Relaxed surfaces of MgBeSn2As4 (I-4)

Miller indices refer to the conventional cell with roughly a = 5.9 Å, c = 11.8 Å. A slab's termination, or an adsorbate's site, needn't be the most stable one. Unless it was free, the lattice is the bulk crystal's, which may come from another functional.

A (001) slab (24 As, 6 Be, 6 Mg and 12 Sn atoms), relaxed in r2SCAN+rVV10 with the first 28 atoms held:
48
Lattice="5.7868 0 0 0 11.5736 0 0 0 31.9139" pbc="T T F"
Sn 0 0 11.451
Mg 2.893 2.893 11.451
Sn 0 5.787 11.451
Mg 2.893 8.68 11.451
As 4.473 1.611 13.025
As 1.313 4.176 13.025
As 4.473 7.398 13.025
As 1.313 9.963 13.025
Sn 2.893 0 14.384
Be 0 2.893 14.384
Sn 2.893 5.787 14.384
Be 0 8.68 14.384
As 1.283 1.58 15.743
As 4.504 4.207 15.743
As 1.283 7.367 15.743
As 4.504 9.994 15.743
Mg 0 0 17.316
Sn 2.893 2.893 17.316
Mg 0 5.787 17.316
Sn 2.893 8.68 17.316
As 4.207 1.283 18.889
As 1.58 4.504 18.889
As 4.207 7.069 18.889
As 1.58 10.291 18.889
Be 2.893 0 20.248
Sn 0 2.893 20.248
Be 2.893 5.787 20.248
Sn 0 8.68 20.248
As 3.667 1.894 7.142
As 2.076 3.863 7.131
Sn 5.762 2.889 8.409
Sn 5.128 8.074 8.489
Be 3.171 0.5 8.82
Be 2.516 5.262 8.816
As 1.562 7.099 9.776
As 4.251 10.279 9.752
As 1.496 1.346 9.91
As 4.258 4.485 9.882
As 1.53 1.337 21.599
As 4.29 10.283 21.595
As 4.225 4.51 21.694
As 1.626 7.148 21.69
Sn 0.713 5.03 22.909
Mg 2.598 9.124 23.09
Mg 3.07 2.658 23.154
Sn 5.77 0.058 23.326
As 3.777 0.9 24.921
As 1.973 10.804 24.936
